Relaxed structures from a DFT study of gaseous SnCl4; name: tin tetrachloride

They can include metastable forms and fragments. An ion may have rearranged or come apart. Learned potentials proposed many of the starting structures.

The cation of SnCl4 (4 Cl and 1 Sn atoms, charge +1, doublet), relaxed in ωB97X-D3(BJ):
5
pbc="F F F"
Sn -0.122 -0.321 0.007
Cl -1.253 -1.08 -1.75
Cl 1.721 1.037 -0.568
Cl -0.561 1.944 0.504
Cl 0.215 -1.58 1.807

The anion of SnCl4 (4 Cl and 1 Sn atoms, charge -1, doublet), relaxed in ωB97X-D3(BJ):
5
pbc="F F F"
Sn 0.076 -0.13 -0.31
Cl -2.059 -1.084 -1.185
Cl 2.511 0.315 -0.632
Cl -0.662 2.057 0.288
Cl 0.134 -1.158 1.839
